Relaxed structures from a DFT study of a free-standing 1.26 nm diameter [110] nanowire of Pt (Fm-3m); 23 atoms per repeat

They can include metastable forms, forms that only their symmetry keeps from distorting, and reference structures, such as a clean host or a free molecule. Many lattices were held, and may come from another functional.

A wire (23 Pt atoms), relaxed in PBEsol:
23
Lattice="2.7698 0 0 0 23.1 0 0 -11.55 20.0052" pbc="T F F"
Pt 0 4.334 5.374
Pt 1.385 6.59 5.405
Pt 0 8.873 5.622
Pt 1.385 2.063 5.666
Pt 1.385 5.006 7.724
Pt 1.385 9.838 7.703
Pt 0 2.729 7.848
Pt 0 7.334 7.799
Pt 1.385 0.45 7.947
Pt 0 10.619 9.819
Pt 1.385 3.371 10.037
Pt 0 5.775 10.003
Pt 1.385 8.179 9.968
Pt 0 0.931 10.186
Pt 1.385 11.1 12.058
Pt 0 4.217 12.206
Pt 0 8.821 12.157
Pt 1.385 1.712 12.303
Pt 1.385 6.544 12.281
Pt 1.385 9.487 14.339
Pt 0 2.677 14.383
Pt 1.385 4.961 14.6
Pt 0 7.216 14.631
